Relaxed structures from a DFT study of a Si dangling bond (backed by three Si) near the interface of Al2O3/SiO2 on Si(001)

They can include metastable forms and reference structures, such as a clean host or a free molecule. Learned potentials proposed many of the starting structures, and made any amorphous part.

A periodic cell (Al42H3O119Si118, charge +1), relaxed in HSE06:
282
Lattice="10.8885 0 0 0 10.8885 0 -0.3053 0.1939 35.7492" pbc="T T T"
Si 7.057 7.107 0.084
Si 1.006 6.626 0.26
Si 6.602 1.162 0.426
Si 9.216 9.404 0.381
Si 9.818 4.297 0.511
Si 1.918 1.761 0.637
Si 4.31 9.97 0.552
Si 3.466 3.552 0.965
Si 5.485 8.195 1.541
Si 2.697 5.604 1.602
Si 8.161 5.55 1.584
Si 10.862 8.247 1.635
Si 8.138 0.032 1.782
Si 0.105 2.734 1.758
Si 5.468 2.747 1.8
Si 2.862 0.15 2.024
Si 6.867 4.184 3.018
Si 9.554 6.846 3.027
Si 4.149 6.866 2.97
Si 9.584 1.375 3.06
Si 1.492 4.081 3.097
Si 6.818 9.491 3.075
Si 1.376 9.552 3.059
Si 4.243 1.425 3.344
Si 0.037 0.025 4.436
Si 8.232 2.783 4.378
Si 0.058 5.491 4.399
Si 5.483 5.504 4.386
Si 2.78 8.197 4.383
Si 8.224 8.183 4.428
Si 5.572 10.847 4.538
Si 2.825 2.8 4.559
Si 1.4 1.397 5.802
Si 6.923 1.405 5.792
Si 9.594 4.113 5.772
Si 4.17 4.184 5.845
Si 1.43 6.839 5.758
Si 6.846 6.846 5.776
Si 4.122 9.535 5.817
Si 9.569 9.561 5.793
Si 5.535 2.758 7.129
Si 8.222 5.489 7.122
Si 0.06 8.196 7.118
Si 2.768 10.925 7.147
Si 8.245 0.046 7.17
Si 0.056 2.76 7.164
Si 2.772 5.513 7.172
Si 5.497 8.188 7.171
Si 4.156 1.402 8.478
Si 9.605 1.385 8.528
Si 1.422 4.134 8.528
Si 6.867 4.129 8.489
Si 9.594 6.843 8.491
Si 4.126 6.852 8.54
Si 1.423 9.542 8.489
Si 6.87 9.566 8.518
Si 8.235 2.783 9.824
Si 2.829 2.776 9.852
Si 0.061 5.513 9.886
Si 5.479 5.465 9.86
Si 2.765 8.211 9.889
Si 8.252 8.202 9.873
Si 0.075 10.878 9.855
Si 5.469 10.906 9.854
Si 1.483 1.351 11.136
Si 6.84 1.43 11.123
Si 9.575 4.136 11.204
Si 6.844 6.832 11.184
Si 4.128 4.152 11.288
Si 1.418 6.876 11.288
Si 4.12 9.544 11.26
Si 9.649 9.517 11.268
Si 8.227 0.089 12.415
Si 0.144 2.744 12.41
Si 5.54 2.758 12.558
Si 8.169 5.483 12.559
Si 5.489 8.147 12.583
Si 2.755 10.915 12.605
Si 2.749 5.526 12.684
Si 0.105 8.184 12.76
Si 9.627 1.444 13.7
Si 6.885 9.627 13.746
Si 4.141 1.42 13.875
Si 1.31 4.084 13.927
Si 6.884 4.089 13.976
Si 9.522 6.728 14.008
Si 4.176 6.836 14.102
Si 1.476 9.639 14.156
Si 8.685 3.063 15.086
Si 8.41 8.505 15.084
Si 5.425 10.814 15.11
Si 2.933 2.951 15.175
Si 10.358 4.858 15.206
Si 10.583 10.833 15.219
O 9.641 9.518 15.345
Si 5.263 5.112 15.356
Si 3.2 8.559 15.418
O 4.036 4.073 15.576
O 4.403 9.632 15.586
H 6.068 0.533 16.299
O 8.31 2.22 16.458
O 2.343 2.373 16.578
H -0.132 5.176 16.605
O 7.75 8.339 16.57
O 10.446 0.655 16.688
O 5.788 5.359 16.87
O 2.885 8.196 16.994
Si 9.198 1.332 17.504
O 7.887 6.237 18.035
Si 8.098 7.818 18.036
Si 2.588 2.377 18.168
O 3.836 10.399 18.227
O 8.328 0.274 18.337
Si 6.516 5.416 18.303
Si 3.24 8.903 18.406
O 4.156 1.998 18.529
O 9.823 2.431 18.511
O 9.587 8.042 18.625
O 1.635 1.288 18.874
O 2.32 3.828 18.852
O 6.95 4.014 18.977
O 7.091 8.65 19.112
O 1.838 9.038 19.228
Si 4.333 0.592 19.303
O 5.717 6.154 19.447
O 4.196 8.217 19.45
Al 7.612 10.352 19.68
O 5.839 0.228 19.876
Al 5.731 7.755 20.031
Si 9.959 2.71 20.07
O 0.111 3.905 20.282
Si 9.684 8.01 20.255
Si 1.726 4.023 20.352
Al 1.543 1.01 20.569
Si 7.079 3.787 20.574
O 9.18 9.539 20.611
O 3.492 0.689 20.735
O 10.552 1.319 20.81
O 8.551 3.087 20.752
Si 1.566 8.767 20.769
O 8.926 6.793 20.905
O 0.269 7.873 20.862
O 5.915 2.799 21.041
O 2.175 5.403 20.962
O 2.151 2.653 21.241
O 7.804 0.458 21.276
Al 6.241 1.161 21.407
O 1.387 10.259 21.492
Al 9.489 10.968 21.639
O 7.167 5.022 21.653
O 6.016 8.117 21.689
O 2.545 8.144 21.92
Al 3.549 1.905 22.232
Al 8.817 5.609 22.16
Al 2.874 6.377 22.177
O 4.496 5.819 22.526
O 5.143 1.126 22.778
O 9.878 4.513 22.902
Al 6.28 5.894 23.084
Al 2.344 9.907 23.061
Al 5.569 8.629 23.236
O 9.99 10.87 23.246
O 2.601 0.802 23.38
O 3.354 3.141 23.548
O 8.074 6.403 23.567
O 4.029 9.51 23.584
O 2.339 5.818 23.783
Al 4.004 4.746 23.937
O 5.871 4.501 24.088
O 6.394 9.989 24.094
Al 4.924 10.99 24.173
O 0.503 2.442 24.255
O 5.825 7.265 24.271
Al 10.124 3.723 24.382
Al 10.181 1.138 24.488
Al 2.205 2.168 24.521
O -0.141 7.504 24.486
O 1.661 9.401 24.616
Al 9.017 7.183 24.804
O 8.964 2.35 24.911
Al 1.045 6.256 24.851
O 8.845 8.922 25.034
Al -0.131 9.241 25.244
O -0.051 4.945 25.435
Al 7.336 9.612 25.536
O 4.091 4.692 25.716
Al 3.159 9.363 25.651
O -0.118 11.022 25.736
Al 5.921 4.225 25.822
O 4.163 10.94 25.758
O 3.778 7.738 25.928
O 5.779 2.296 25.988
Al 5.426 7.189 25.996
Al 7.635 2.113 26.216
O 2.663 2.165 26.229
O 7.706 0.221 26.314
O 7.602 3.909 26.395
O 1.505 6.525 26.541
O 8.863 6.73 26.533
O 6.255 8.654 26.622
O 6.291 5.84 26.718
Al 4.322 1.691 26.826
O -0.146 9.051 27.057
Al 0.281 5.332 27.218
Al 3.316 4.674 27.259
Al 7.982 5.369 27.318
O 2.508 9.189 27.311
Al 2.658 7.426 27.534
Al 0.173 10.972 27.474
O 1.641 4.201 27.588
O -0.057 2.051 27.711
Al 9.607 7.914 27.742
O 9.647 4.506 27.835
Al 1.664 2.393 27.886
O 8.106 1.888 27.961
O 4.172 3.294 28.003
O 3.907 6.167 27.986
O 1.769 0.558 28.077
Al 8.122 10.948 28.061
O 8.188 8.884 28.251
O 4.366 0.689 28.412
Al 9.464 2.844 28.425
Al 6.41 8.74 28.427
O 10.575 6.6 28.513
Al 3.043 10.335 28.48
O 9.774 10.838 28.72
O 4.646 9.008 28.877
O 6.672 10.697 29.002
O 8.079 5.734 29.371
O 6.044 7.122 29.44
O 2.322 7.218 29.412
Si 5.471 0.676 29.709
O 2.264 2.706 29.719
Al 9.885 5.273 29.669
Al 4.128 6.691 29.703
Al 4.041 3.238 29.768
O 9.354 3.52 30.051
O 5.358 2.179 30.233
O 2.845 9.868 30.193
O 0.793 4.806 30.25
Si 9.948 10.734 30.362
O 4.09 4.976 30.472
Si 7.109 6.466 30.485
Si 4.325 9.213 30.502
O 0.559 0.18 30.686
Al 1.223 6.634 30.689
O 9.7 9.189 30.702
O 5.151 10.528 30.943
O 8.924 0.883 30.965
Si 1.367 3.411 30.961
O 10.276 6.619 31.019
O 4.34 7.797 31.176
O 7.875 7.612 31.321
Al 9.417 2.476 31.473
Al 1.717 10.146 31.487
Si 9.426 7.894 31.587
O 6.524 5.615 31.748
O 0.24 2.658 31.764
O 2.644 3.61 31.996
Si 3.349 5.067 32.015
O 2.236 6.169 32.019
O 1.208 8.499 31.982
O 8.283 2.88 32.665
O 2.58 10.976 32.714
O 9.835 8.08 33.146
O 4.416 5.255 33.192
Si 6 5.561 33.307
Si 0.513 8.421 33.461
Si 7.734 3.145 34.099
O 6.637 4.324 34.088
O 0.631 9.921 34.065
Si 2.009 10.799 34.178
O 6.253 6.809 34.339
O 1.133 7.393 34.545
O 7.003 1.892 34.828
O 1.625 1.324 34.879
O 8.968 3.609 35.034
O 3.019 9.863 35.047
H 9.427 10.332 34.965
O 7.856 8.466 35.569
O 5.157 0.287 35.729
O 10.564 5.602 35.683

A periodic cell (Al42H3O119Si118, net moment 1 μB), relaxed in HSE06:
282
Lattice="10.8885 0 0 0 10.8885 0 -0.3053 0.1939 35.7492" pbc="T T T"
Si 7.082 7.093 0.101
Si 1.061 6.589 0.292
Si 6.625 1.153 0.436
Si 9.244 9.378 0.406
Si 9.845 4.291 0.527
Si 2.01 1.813 0.615
Si 3.599 3.579 0.598
Si 4.328 9.962 0.56
Si 5.487 8.176 1.541
Si 2.699 5.473 1.617
Si 8.176 5.539 1.601
Si 0.002 8.223 1.648
Si 5.461 2.749 1.728
Si 8.155 0.014 1.785
Si 0.162 2.743 1.759
Si 2.879 0.161 2.011
Si 4.118 6.837 2.938
Si 9.598 1.392 3.041
Si 6.842 4.169 2.995
Si 9.537 6.865 3.047
Si 1.425 4.157 3.132
Si 6.795 9.508 3.076
Si 1.383 9.57 3.052
Si 4.242 1.479 3.303
Si 0.033 0.038 4.428
Si 8.22 2.785 4.361
Si 0.001 5.497 4.429
Si 5.469 5.506 4.367
Si 2.771 8.189 4.363
Si 8.195 8.206 4.431
Si 2.795 2.84 4.518
Si 5.534 10.879 4.52
Si 1.401 1.416 5.783
Si 6.91 1.408 5.779
Si 9.549 4.121 5.788
Si 4.154 4.187 5.83
Si 1.405 6.849 5.754
Si 6.827 6.846 5.768
Si 4.106 9.539 5.799
Si 9.56 9.574 5.788
Si 2.752 0.043 7.132
Si 5.521 2.766 7.117
Si 8.188 5.493 7.132
Si 0.05 8.209 7.116
Si 8.233 0.055 7.163
Si 0.042 2.768 7.152
Si 2.757 5.521 7.159
Si 5.481 8.194 7.157
Si 4.141 1.409 8.466
Si 9.591 1.397 8.521
Si 1.406 4.143 8.518
Si 6.835 4.138 8.494
Si 4.106 6.863 8.53
Si 9.576 6.852 8.483
Si 1.405 9.559 8.486
Si 6.855 9.572 8.508
Si 2.813 2.783 9.844
Si 8.219 2.795 9.819
Si 5.454 10.914 9.845
Si 0.044 5.522 9.878
Si 5.451 5.475 9.86
Si 2.748 8.223 9.881
Si 8.236 8.21 9.867
Si 0.057 10.891 9.853
Si 1.467 1.362 11.135
Si 6.825 1.437 11.116
Si 9.56 4.145 11.2
Si 6.826 6.84 11.178
Si 4.106 4.16 11.286
Si 1.401 6.886 11.281
Si 9.631 9.527 11.264
Si 4.104 9.554 11.255
Si 8.21 0.097 12.413
Si 0.129 2.754 12.411
Si 5.523 2.766 12.551
Si 8.152 5.493 12.554
Si 5.473 8.156 12.578
Si 2.739 10.924 12.604
Si 2.729 5.535 12.683
Si 0.088 8.193 12.756
Si 9.611 1.452 13.699
Si 6.869 9.635 13.745
Si 4.125 1.43 13.873
Si 1.293 4.095 13.929
Si 6.867 4.096 13.969
Si 9.505 6.739 14.007
Si 4.162 6.846 14.098
Si 1.461 9.644 14.157
Si 8.669 3.073 15.082
Si 8.394 8.516 15.084
Si 5.409 10.824 15.106
Si 2.921 2.964 15.174
Si 10.339 4.868 15.204
Si 10.567 10.84 15.218
Si 5.25 5.121 15.349
Si 3.19 8.567 15.42
O 9.62 9.531 15.366
O 4.024 4.083 15.592
O 4.386 9.647 15.597
H 6.055 0.541 16.296
O 8.297 2.237 16.466
O 2.334 2.383 16.583
H 10.729 5.183 16.606
O 7.733 8.345 16.576
O 10.435 0.668 16.69
O 5.786 5.373 16.863
O 2.89 8.201 17.005
Si 9.188 1.346 17.501
Si 8.088 7.83 18.038
O 7.878 6.249 18.054
Si 2.578 2.389 18.169
O 3.824 10.415 18.235
O 8.32 0.292 18.346
Si 6.502 5.428 18.298
Si 3.238 8.915 18.412
O 4.147 2.014 18.541
O 9.817 2.441 18.514
O 9.576 8.058 18.63
O 1.628 1.301 18.882
O 2.309 3.84 18.859
O 6.933 4.027 18.979
O 7.083 8.662 19.123
O 1.833 9.044 19.234
Si 4.324 0.607 19.309
O 5.694 6.166 19.439
O 4.194 8.248 19.473
Al 7.602 10.367 19.682
O 5.829 0.241 19.884
Al 5.726 7.76 20.04
Si 9.948 2.72 20.071
O 0.1 3.916 20.289
Si 9.673 8.024 20.258
Si 1.714 4.033 20.357
Al 1.535 1.024 20.576
Si 7.068 3.801 20.574
O 9.17 9.552 20.619
O 3.485 0.704 20.744
O 10.542 1.331 20.816
O 8.539 3.098 20.752
Si 1.559 8.778 20.773
O 8.919 6.805 20.909
O 0.258 7.889 20.867
O 5.905 2.813 21.047
O 2.16 5.414 20.968
O 2.14 2.666 21.249
O 7.793 0.469 21.284
Al 6.231 1.176 21.414
O 1.382 10.271 21.497
Al 9.479 10.981 21.644
O 7.155 5.036 21.653
O 6.019 8.09 21.708
O 2.532 8.152 21.926
Al 3.54 1.918 22.239
Al 8.804 5.621 22.164
Al 2.861 6.386 22.183
O 4.482 5.827 22.53
O 5.136 1.143 22.788
O 9.859 4.519 22.906
Al 6.266 5.916 23.083
Al 2.34 9.92 23.066
Al 5.564 8.638 23.243
O 9.982 10.888 23.251
O 2.59 0.816 23.385
O 3.345 3.155 23.554
O 8.063 6.42 23.567
O 4.03 9.529 23.56
O 2.329 5.831 23.79
Al 3.997 4.759 23.945
O 5.865 4.519 24.092
O 6.388 9.998 24.103
Al 4.916 10.998 24.177
O 0.495 2.459 24.262
O 5.81 7.275 24.283
Al 10.114 3.739 24.389
Al 10.174 1.154 24.495
Al 2.197 2.181 24.529
O -0.152 7.521 24.484
O 1.658 9.414 24.622
Al 9.005 7.197 24.807
O 8.956 2.364 24.919
Al 1.037 6.276 24.857
O 8.834 8.937 25.035
Al -0.141 9.256 25.245
O -0.062 4.966 25.434
Al 7.326 9.624 25.551
O -0.121 0.148 25.738
O 4.084 4.704 25.722
Al 3.142 9.379 25.676
Al 5.915 4.241 25.828
O 4.152 10.947 25.759
O 3.765 7.758 25.933
O 5.773 2.306 25.995
Al 5.411 7.202 26.01
Al 7.628 2.126 26.231
O 2.659 2.174 26.233
O 7.702 0.234 26.326
O 7.592 3.922 26.406
O 1.494 6.546 26.545
O 8.844 6.744 26.531
O 6.244 8.667 26.633
O 6.28 5.851 26.726
Al 4.316 1.706 26.839
O -0.157 9.062 27.053
Al 0.272 5.347 27.22
Al 3.313 4.686 27.268
Al 7.975 5.382 27.335
O 2.495 9.2 27.333
Al 0.166 10.985 27.478
O 1.634 4.214 27.576
Al 2.637 7.437 27.559
O -0.066 2.06 27.713
Al 9.594 7.926 27.74
O 9.645 4.514 27.831
Al 1.655 2.407 27.889
O 8.106 1.9 27.973
O 4.171 3.308 28.01
O 3.895 6.186 27.988
O 1.761 0.57 28.077
Al 8.121 10.959 28.076
O 8.18 8.899 28.252
O 4.356 0.697 28.418
Al 9.463 2.859 28.439
Al 6.401 8.751 28.442
O 10.562 6.615 28.498
Al 3.029 10.348 28.503
O 9.776 10.839 28.726
O 4.639 9.02 28.892
O 6.665 10.71 29.007
O 8.077 5.747 29.358
O 6.038 7.129 29.444
O 2.315 7.23 29.431
Si 5.463 0.687 29.718
O 2.252 2.72 29.695
Al 9.899 5.297 29.677
Al 4.125 6.705 29.712
Al 4.03 3.253 29.784
O 9.363 3.547 30.059
O 5.351 2.192 30.233
O 2.834 9.873 30.211
O 0.803 4.835 30.257
Si 9.949 10.746 30.373
O 4.101 4.997 30.465
Si 7.106 6.465 30.486
Si 4.316 9.226 30.519
O 0.562 0.167 30.704
O 9.676 9.21 30.726
Al 1.234 6.692 30.755
O 8.931 0.917 30.943
Si 1.374 3.434 30.95
O 10.267 6.635 31.009
O 5.146 10.541 30.95
O 4.335 7.807 31.186
O 7.865 7.623 31.31
Al 9.431 2.499 31.483
Al 1.706 10.124 31.523
Si 9.413 7.902 31.596
O 6.547 5.604 31.747
O 0.257 2.672 31.754
O 2.688 3.594 31.949
Si 3.373 5.063 32.021
O 2.244 6.144 32.05
O 1.196 8.442 31.957
O 8.304 2.885 32.674
O 2.606 10.949 32.721
O 9.834 8.057 33.149
O 4.444 5.261 33.179
Si 6.028 5.548 33.319
Si 0.517 8.381 33.469
O 0.646 9.901 33.996
Si 7.753 3.127 34.118
O 6.64 4.292 34.081
Si 2.016 10.79 34.19
O 6.291 6.794 34.339
O 1.146 7.378 34.554
O 7.042 1.856 34.822
O 1.582 1.292 34.88
O 8.977 3.62 35.04
H 9.461 10.31 34.992
O 3.019 9.853 35.059
O 7.875 8.456 35.571
O 5.174 0.275 35.724
O 10.561 5.615 35.682

A periodic cell (Al42H3O119Si118, charge -1), relaxed in HSE06:
282
Lattice="10.8885 0 0 0 10.8885 0 -0.3053 0.1939 35.7492" pbc="T T T"
Si 7.101 7.081 0.115
Si 3.685 3.645 0.247
Si 1.093 6.557 0.323
Si 9.258 9.368 0.433
Si 6.598 1.169 0.463
Si 9.863 4.277 0.548
Si 2.112 1.889 0.598
Si 4.33 9.951 0.578
Si 5.483 8.152 1.546
Si 2.739 5.358 1.577
Si 8.177 5.513 1.614
Si 5.359 2.774 1.674
Si 0.016 8.202 1.666
Si 8.15 0.014 1.79
Si 0.204 2.724 1.751
Si 2.884 0.178 2.006
Si 4.093 6.789 2.911
Si 9.61 1.39 3.029
Si 6.808 4.124 2.965
Si 1.396 9.57 3.047
Si 1.428 4.16 3.127
Si 9.536 6.847 3.056
Si 6.793 9.492 3.077
Si 4.259 1.477 3.295
Si 8.21 2.769 4.342
Si 5.464 5.485 4.349
Si 2.773 8.165 4.346
Si 0.034 0.027 4.421
Si -0.005 5.473 4.433
Si 8.19 8.19 4.432
Si 2.791 2.825 4.503
Si 5.527 10.862 4.517
Si 1.401 6.833 5.746
Si 1.402 1.405 5.776
Si 6.91 1.388 5.771
Si 9.534 4.102 5.782
Si 4.151 4.169 5.819
Si 6.818 6.823 5.759
Si 4.104 9.514 5.79
Si 9.561 9.561 5.782
Si 5.518 2.748 7.107
Si 0.036 2.752 7.143
Si 8.179 5.474 7.128
Si 0.05 8.193 7.11
Si 2.751 10.913 7.122
Si 8.232 0.04 7.158
Si 2.755 5.503 7.15
Si 5.477 8.172 7.152
Si 4.138 1.391 8.458
Si 9.589 1.381 8.518
Si 1.403 4.125 8.511
Si 6.829 4.12 8.49
Si 4.102 6.843 8.526
Si 9.572 6.835 8.476
Si 1.402 9.544 8.481
Si 6.853 9.553 8.5
Si 2.808 2.763 9.839
Si 8.216 2.779 9.815
Si 5.451 10.895 9.837
Si 0.042 5.505 9.872
Si 5.445 5.457 9.858
Si 2.744 8.207 9.877
Si 8.234 8.193 9.861
Si 0.056 10.875 9.851
Si 1.465 1.343 11.136
Si 6.822 1.418 11.109
Si 9.559 4.129 11.197
Si 6.823 6.822 11.173
Si 4.1 4.142 11.283
Si 1.397 6.87 11.278
Si 4.102 9.538 11.252
Si 9.63 9.509 11.261
Si 8.208 0.08 12.409
Si 0.127 2.737 12.411
Si 5.518 2.746 12.543
Si 8.15 5.478 12.551
Si 5.473 8.141 12.573
Si 2.736 10.904 12.607
Si 2.725 5.52 12.68
Si 0.085 8.176 12.758
Si 9.609 1.432 13.699
Si 6.867 9.621 13.742
Si 4.122 1.416 13.871
Si 1.291 4.081 13.929
Si 6.864 4.075 13.958
Si 9.498 6.725 14.01
Si 4.161 6.831 14.095
Si 1.462 9.621 14.167
Si 8.665 3.056 15.076
Si 8.387 8.504 15.088
Si 5.408 10.812 15.103
Si 2.922 2.953 15.171
Si 10.334 4.851 15.202
Si 10.564 10.822 15.22
Si 5.251 5.104 15.334
Si 3.2 8.547 15.432
O 9.612 9.518 15.388
O 4.026 4.069 15.604
O 4.388 9.637 15.609
H 6.055 0.529 16.294
O 8.293 2.226 16.468
O 2.334 2.374 16.585
H 10.719 5.16 16.609
O 7.718 8.34 16.584
O 10.434 0.656 16.695
O 5.803 5.362 16.847
O 2.93 8.175 17.029
Si 9.187 1.337 17.497
Si 8.082 7.829 18.043
O 7.878 6.248 18.071
Si 2.58 2.385 18.168
O 3.828 10.411 18.246
Si 6.499 5.421 18.286
O 8.319 0.287 18.352
Si 3.26 8.904 18.43
O 4.149 2.011 18.545
O 9.816 2.432 18.513
O 9.572 8.064 18.631
O 1.631 1.298 18.888
O 2.309 3.836 18.86
O 6.934 4.024 18.974
O 7.082 8.653 19.145
O 1.845 9.023 19.236
Si 4.325 0.606 19.316
O 5.67 6.156 19.416
O 4.213 8.274 19.523
Al 7.599 10.367 19.686
O 5.83 0.24 19.894
Si 9.944 2.715 20.068
Al 5.737 7.73 20.062
O 0.095 3.912 20.286
Si 9.669 8.026 20.257
Si 1.709 4.032 20.355
Al 1.538 1.025 20.581
Si 7.067 3.803 20.57
O 9.165 9.552 20.624
O 8.534 3.092 20.749
O 3.489 0.711 20.752
O 10.541 1.33 20.818
Si 1.559 8.773 20.776
O 8.919 6.804 20.905
O 0.252 7.894 20.867
O 5.902 2.817 21.042
O 2.145 5.415 20.965
O 7.79 0.467 21.294
O 2.138 2.669 21.252
Al 6.232 1.184 21.419
O 1.388 10.27 21.494
O 7.151 5.042 21.642
Al 9.478 10.982 21.646
O 6.043 7.98 21.751
O 2.519 8.142 21.934
Al 3.542 1.925 22.242
Al 8.794 5.627 22.166
Al 2.844 6.38 22.188
O 4.465 5.821 22.523
O 5.143 1.159 22.796
O 9.845 4.52 22.905
Al 6.251 5.953 23.061
Al 2.347 9.926 23.065
O 9.989 10.891 23.25
Al 5.566 8.628 23.253
O 2.585 0.825 23.381
O 4.046 9.547 23.498
O 3.347 3.162 23.553
O 8.056 6.439 23.561
O 2.319 5.83 23.795
Al 4.003 4.764 23.948
O 5.87 4.541 24.081
O 6.389 9.992 24.108
Al 4.916 10.993 24.17
O 0.495 2.472 24.261
O 5.791 7.274 24.303
Al 10.107 3.748 24.392
Al 10.175 1.164 24.49
Al 2.198 2.19 24.527
O -0.158 7.535 24.472
O 1.666 9.424 24.623
Al 8.998 7.208 24.806
O 8.954 2.367 24.914
Al 1.03 6.291 24.858
O 8.827 8.948 25.034
Al -0.147 9.266 25.237
O -0.073 4.983 25.429
Al 7.321 9.628 25.566
O -0.115 0.156 25.727
O 4.093 4.711 25.725
Al 3.123 9.398 25.709
O 4.148 10.947 25.749
Al 5.929 4.257 25.818
O 3.752 7.782 25.927
O 5.776 2.321 26.005
Al 5.391 7.205 26.033
Al 7.631 2.135 26.239
O 2.665 2.181 26.227
O 7.701 0.243 26.333
O 7.605 3.934 26.396
O 1.479 6.571 26.542
O 8.838 6.757 26.528
O 6.233 8.672 26.644
O 6.283 5.855 26.73
Al 4.318 1.726 26.857
O -0.162 9.073 27.042
Al 0.27 5.36 27.218
Al 3.329 4.694 27.277
Al 7.979 5.391 27.343
O 2.484 9.208 27.359
O 1.641 4.231 27.548
Al 0.165 10.997 27.468
Al 2.617 7.446 27.573
O -0.07 2.072 27.691
Al 9.591 7.939 27.738
O 9.652 4.518 27.83
Al 1.651 2.42 27.869
O 8.111 1.911 27.978
O 4.164 3.313 28.03
O 3.902 6.215 27.967
O 1.758 0.579 28.062
Al 8.127 10.967 28.087
O 8.18 8.925 28.242
O 4.352 0.697 28.419
Al 9.47 2.866 28.45
O 10.558 6.629 28.486
Al 6.398 8.771 28.453
Al 3.014 10.361 28.529
O 9.791 10.85 28.724
O 4.633 9.027 28.905
O 6.662 10.723 29.009
O 8.085 5.758 29.338
O 6.049 7.146 29.435
O 2.318 7.232 29.435
O 2.221 2.715 29.649
Si 5.457 0.698 29.724
Al 9.913 5.309 29.677
Al 4.143 6.731 29.698
Al 3.999 3.263 29.826
O 9.379 3.557 30.068
O 5.336 2.2 30.235
O 0.816 4.848 30.231
O 2.827 9.879 30.232
O 4.129 5.037 30.431
Si 9.976 10.755 30.374
Si 7.121 6.478 30.476
Si 4.311 9.237 30.535
O 0.585 0.171 30.723
O 9.706 9.214 30.708
Al 1.248 6.716 30.785
O 8.959 0.934 30.928
Si 1.388 3.446 30.918
O 10.271 6.636 31.002
O 5.149 10.549 30.954
O 4.334 7.812 31.188
O 7.877 7.657 31.271
Al 9.459 2.509 31.502
Si 9.424 7.912 31.587
Al 1.708 10.117 31.571
O 6.604 5.61 31.737
O 0.29 2.703 31.761
O 2.789 3.566 31.822
O 1.211 8.404 31.95
Si 3.413 5.067 31.997
O 2.23 6.087 32.062
O 8.331 2.846 32.698
O 2.652 10.942 32.733
O 4.491 5.302 33.125
O 9.84 8.063 33.137
Si 6.071 5.552 33.316
Si 0.525 8.365 33.478
O 0.672 9.908 33.923
Si 7.766 3.109 34.139
O 6.664 4.28 34.05
Si 2.043 10.793 34.204
O 6.337 6.792 34.333
O 1.14 7.378 34.571
O 7.041 1.851 34.842
O 1.584 1.272 34.899
O 8.987 3.619 35.05
H 9.493 10.289 35.017
O 3.02 9.831 35.071
O 7.893 8.446 35.584
O 5.184 0.252 35.731
O 10.555 5.619 35.693
